Relaxed structures: Cmcm Gd3NbO7(100) on F-43m SiC(110)

1 cell of Gd3NbO7(100) on 6 of SiC(110), with [001] along [1-1-1]; the film is strained by +1.1% and +0.3% in the plane and +0.2% along its normal. The learned potential PET-MAD placed the film on the substrate, for up to three pairs of terminations. DFT then relaxed up to 6 Å on each side of the interface, with the rest of the substrate held and the rest of the film rigid, and the same atoms of each slab alone.

The interface (72 C, 30 Gd, 10 Nb, 70 O and 72 Si atoms), relaxed in r2SCAN+rVV10:
254
Lattice="6.1523 4.3503 0 -6.1523 8.7007 0 0 0 50.4" pbc="T T F"
C -0.002 1.129 6.784
C -3.079 5.479 6.784
C -0.002 5.479 6.784
C 3.074 5.479 6.784
C -3.079 9.83 6.784
C -0.002 9.83 6.784
Si 1.534 1.952 7.021
Si -1.542 6.303 7.021
Si 1.534 6.303 7.021
Si 4.61 6.303 7.021
Si -1.542 10.653 7.021
Si 1.534 10.653 7.021
Si -0.001 0.003 8.253
C -1.54 3.291 8.29
C 1.536 3.291 8.29
C 4.612 3.291 8.29
Si -3.077 4.353 8.253
Si -0.001 4.353 8.253
Si 3.075 4.353 8.253
C -4.616 7.641 8.29
C -1.54 7.641 8.29
C 1.536 7.641 8.29
Si -3.077 8.703 8.253
Si -0.001 8.703 8.253
C -0.002 1.084 9.835
C -3.078 5.435 9.835
C -0.002 5.435 9.835
C 3.075 5.435 9.835
C -3.078 9.785 9.835
C -0.002 9.785 9.835
Si 1.537 2.173 9.861
Si -1.539 6.523 9.861
Si 1.537 6.523 9.861
Si 4.613 6.523 9.861
Si -1.539 10.873 9.861
Si 1.537 10.873 9.861
Si -0.001 0.002 11.376
C -1.54 3.267 11.38
C 1.536 3.267 11.38
C 4.613 3.267 11.38
Si -3.077 4.353 11.376
Si -0.001 4.353 11.376
Si 3.075 4.353 11.376
C -4.616 7.617 11.38
C -1.54 7.617 11.38
C 1.536 7.617 11.38
Si -3.077 8.703 11.376
Si -0.001 8.703 11.376
C 0 1.088 12.914
Si -1.538 2.175 12.914
Si 1.538 2.175 12.914
C -3.076 5.438 12.914
C 0 5.438 12.914
C 3.076 5.438 12.914
Si -4.614 6.526 12.914
Si -1.538 6.525 12.914
Si 1.538 6.525 12.914
C -3.076 9.788 12.914
C 0 9.788 12.914
Si -1.538 10.876 12.914
Si 0 0 14.452
C -1.538 3.263 14.452
C 1.538 3.263 14.452
C 4.614 3.263 14.452
Si -3.076 4.35 14.452
Si 0 4.35 14.452
Si 3.076 4.35 14.452
C -4.614 7.613 14.452
C -1.538 7.613 14.452
C 1.538 7.613 14.452
Si -3.076 8.701 14.452
Si 0 8.701 14.452
C 0 1.088 15.99
Si -1.538 2.175 15.99
Si 1.538 2.175 15.99
C -3.076 5.438 15.99
C 0 5.438 15.99
C 3.076 5.438 15.99
Si -4.614 6.526 15.99
Si -1.538 6.525 15.99
Si 1.538 6.525 15.99
C -3.076 9.788 15.99
C 0 9.788 15.99
Si -1.538 10.876 15.99
Si 0 0 17.528
C -1.538 3.263 17.528
C 1.538 3.263 17.528
C 4.614 3.263 17.528
Si -3.076 4.35 17.528
Si 0 4.35 17.528
Si 3.076 4.35 17.528
C -4.614 7.613 17.528
C -1.538 7.613 17.528
C 1.538 7.613 17.528
Si -3.076 8.701 17.528
Si 0 8.701 17.528
C 0 1.088 19.064
Si -1.534 2.171 19.066
Si 1.537 2.178 19.065
C 0.005 5.439 19.074
C 3.084 5.429 19.097
C -3.075 5.451 19.054
Si -4.617 6.538 19.067
Si -1.528 6.53 19.068
Si 1.553 6.518 19.08
C -3.072 9.794 19.058
C 0.008 9.79 19.067
Si -1.538 10.883 19.074
C 1.546 3.246 20.598
C -1.542 3.256 20.604
Si 0.015 4.332 20.599
Si -3.068 4.35 20.559
Si 6.131 4.358 20.608
C -4.625 7.632 20.592
C -1.525 7.616 20.601
C 1.557 7.595 20.636
Si -3.072 8.705 20.585
Si 0.018 8.692 20.59
C -1.534 11.948 20.609
Si 3.081 4.334 20.667
C -0.033 1.11 22.138
C -3.086 5.539 22.083
C -3.064 9.81 22.139
C 0.03 9.811 22.143
Si 1.513 2.147 22.158
C 0.012 5.457 22.191
Si -1.513 6.546 22.181
Si 1.575 6.487 22.23
Si 4.579 6.502 22.166
Si -4.631 6.595 22.17
Si -1.515 10.891 22.197
C 3.079 5.388 22.299
Si 3.063 8.602 23.316
Si -3.069 8.524 23.45
Si 0.013 8.512 23.44
Si 0.026 4.104 23.462
C 1.488 3.172 23.634
C -1.593 3.359 23.612
Si 6.095 4.396 23.665
C -1.521 7.648 23.681
C -4.631 7.69 23.672
C 1.589 7.683 23.75
C -1.455 11.915 23.684
Si 3.065 4.011 23.845
O -0.051 0.759 25.208
O 2.894 4.521 25.439
Gd 3.499 6.653 25.584
Gd 0.539 11.634 25.939
O -0.715 3.179 26.407
O -1.408 11.263 26.776
Nb 0.098 1.738 27.143
O 1.98 2.196 27.132
O 2.513 7.752 27.119
O -2.283 7.912 27.143
Nb 3.331 3.603 27.347
O 1.073 10.034 27.298
O 4.326 5.336 27.384
O -0.568 5.815 27.471
Gd 0.05 7.886 27.504
Gd -2.788 5.758 27.603
O -5.376 8.563 27.828
O 2.281 4.585 28.737
Gd -3.159 9.176 28.688
O -0.262 2.372 28.95
Gd 3.317 6.683 29.004
O -2.25 11.366 29.039
Gd 0.047 11.066 29.125
Gd 0.088 4.732 29.205
O -0.879 8.874 29.429
O -2.365 4.536 29.535
O -3.512 7.003 29.502
O 1.098 7.064 29.536
O 1.219 9.637 30.935
O -3.794 9.99 30.914
O -0.443 12.287 30.881
Gd 3.149 3.578 30.974
O 0.863 3.718 31.04
Nb -2.993 5.833 30.976
O 3.901 5.8 31.006
O -1.047 6.323 30.958
Nb 0.088 7.981 30.962
Gd 0.102 1.492 31.155
O -2.432 4.586 32.403
O 1.035 7.038 32.402
O -3.553 7.051 32.398
O -0.869 8.955 32.393
Gd -0.014 4.864 32.686
Gd 0.183 11.121 32.683
Gd 3.258 6.772 32.935
Gd -3.09 9.213 32.931
O -0.475 2.701 33.219
O 2.206 4.603 33.222
O -5.505 8.932 33.222
O -2.042 11.383 33.22
Nb 0.084 1.464 34.669
O 2.028 1.965 34.672
Nb 3.16 3.64 34.669
O 4.295 5.314 34.667
Gd -2.992 5.824 34.666
O -0.678 5.793 34.669
O 2.461 7.849 34.671
Gd 0.087 7.994 34.669
O -2.293 8.138 34.669
O 0.847 10.196 34.67
O -0.477 2.701 36.119
O 2.207 4.605 36.114
O -5.508 8.937 36.124
O -2.041 11.388 36.123
Gd 3.259 6.771 36.404
Gd -3.09 9.214 36.407
Gd -0.014 4.863 36.652
Gd 0.182 11.123 36.656
O -2.429 4.582 36.943
O 1.034 7.033 36.941
O -3.551 7.052 36.94
O -0.87 8.953 36.943
Gd 0.084 1.473 38.387
Gd 3.163 3.644 38.39
O 0.783 3.788 38.39
Nb -2.992 5.814 38.389
O 3.923 5.845 38.391
O -1.048 6.316 38.393
Nb 0.084 7.99 38.39
O 1.218 9.665 38.389
O -3.755 10.143 38.39
O -0.615 12.199 38.392
O -2.457 4.579 39.848
O 1.07 7.079 39.848
O -3.478 7.04 39.859
O -0.909 8.86 39.855
Gd 0.06 4.768 40.114
Gd 0.117 11.2 40.148
Gd -3.126 9.265 40.323
Gd 3.326 6.674 40.533
O -5.441 8.978 40.517
O -2.085 11.351 40.528
O -0.494 2.651 40.578
O 2.241 4.593 40.588
Gd -3.098 5.699 41.703
Gd 0.22 8.054 41.707
O 0.895 10.102 41.848
O 2.066 1.926 41.972
O 4.426 5.115 41.977
Nb 0.102 1.343 42.122
Nb 3.264 3.591 42.125
O -0.675 5.791 42.134
O 2.429 7.942 42.136
O -2.307 8.138 42.355
O -0.332 2.754 43.375
O 2.074 4.473 43.373
O -5.333 8.912 43.438
O -2.065 11.25 43.457
Gd -3.255 9.464 43.621
Gd 0.112 4.675 43.729

The strained slab of Cmcm Gd3NbO7(100) alone (30 Gd, 10 Nb and 70 O atoms), relaxed in r2SCAN+rVV10:
110
Lattice="6.1523 4.3503 0 -6.1523 8.7007 0 0 0 32" pbc="T T F"
O -0.005 1.052 6.877
O 2.842 4.55 7.001
Gd 3.915 6.434 6.961
Gd -5.11 7.79 7.441
O -0.632 3.441 7.985
O -1.108 11.594 8.011
O -3.007 7.853 8.076
O 2.669 7.717 8.245
O 2.175 2.167 8.493
Nb 0.275 1.929 8.59
Nb 3.459 3.691 8.56
O 1.144 10.17 8.554
O 4.474 5.45 8.813
O -0.571 6.155 8.834
Gd -2.727 5.769 8.868
Gd 0.514 7.984 8.904
O -5.31 8.764 9.413
O 2.387 4.637 10.039
Gd -3.065 9.219 10.044
O -2.138 11.326 10.338
O -0.22 2.49 10.408
Gd 0.18 4.802 10.446
Gd 3.484 6.716 10.369
Gd 0.056 11.145 10.403
O -0.768 8.859 10.654
O -2.306 4.581 10.824
O -3.314 7.05 10.786
O 1.288 7.169 10.862
Gd 3.234 3.624 12.207
O -0.938 6.363 12.232
O 1.285 9.71 12.208
O -3.711 10.014 12.19
O -0.373 12.339 12.194
O 0.954 3.828 12.311
O 3.994 5.827 12.328
Nb -2.954 5.858 12.262
Nb 0.137 7.997 12.274
Gd 0.192 1.536 12.465
O -2.339 4.639 13.696
O -3.461 7.104 13.692
O 1.128 7.09 13.695
O -0.776 9.007 13.687
Gd 0.079 4.916 13.979
Gd 0.275 11.173 13.977
Gd 3.351 6.825 14.229
Gd -2.998 9.266 14.224
O -0.383 2.754 14.513
O 2.299 4.655 14.515
O -5.412 8.984 14.515
O -1.949 11.435 14.513
Nb 0.177 1.516 15.962
O 2.121 2.018 15.965
Nb 3.253 3.692 15.963
O 4.388 5.367 15.961
O -0.586 5.845 15.963
Gd -2.9 5.876 15.96
O 2.554 7.901 15.964
Gd 0.18 8.046 15.963
O -2.2 8.19 15.963
O 0.94 10.248 15.964
O -0.384 2.753 17.413
O 2.3 4.657 17.408
O -5.415 8.989 17.417
O -1.948 11.44 17.416
Gd 3.352 6.823 17.698
Gd -2.997 9.266 17.701
Gd 0.079 4.915 17.945
Gd 0.275 11.175 17.95
O -2.336 4.634 18.236
O -3.459 7.104 18.234
O 1.127 7.085 18.234
O -0.777 9.006 18.236
Gd 0.177 1.526 19.681
Gd 3.256 3.696 19.684
O 0.876 3.84 19.684
Nb -2.899 5.866 19.683
O 4.016 5.898 19.685
O -0.955 6.368 19.686
Nb 0.177 8.043 19.684
O 1.311 9.717 19.682
O -3.662 10.195 19.684
O -0.522 12.252 19.685
O -2.364 4.631 21.141
O 1.163 7.131 21.142
O -0.816 8.913 21.149
O -3.385 7.092 21.153
Gd 0.153 4.82 21.408
Gd 0.21 11.253 21.442
Gd -3.033 9.317 21.617
Gd 3.419 6.726 21.827
O -5.348 9.031 21.81
O -1.992 11.403 21.822
O -0.402 2.704 21.872
O 2.333 4.645 21.881
Gd -3.005 5.752 22.997
Gd 0.313 8.106 23.001
O 0.988 10.154 23.142
O 2.158 1.978 23.265
O 4.519 5.167 23.27
Nb 0.195 1.396 23.416
Nb 3.356 3.643 23.419
O -0.582 5.843 23.428
O 2.521 7.994 23.43
O -2.215 8.19 23.648
O -0.239 2.806 24.669
O 2.167 4.525 24.666
O -5.24 8.965 24.731
O -1.973 11.302 24.75
Gd -3.162 9.516 24.914
Gd 0.205 4.727 25.023
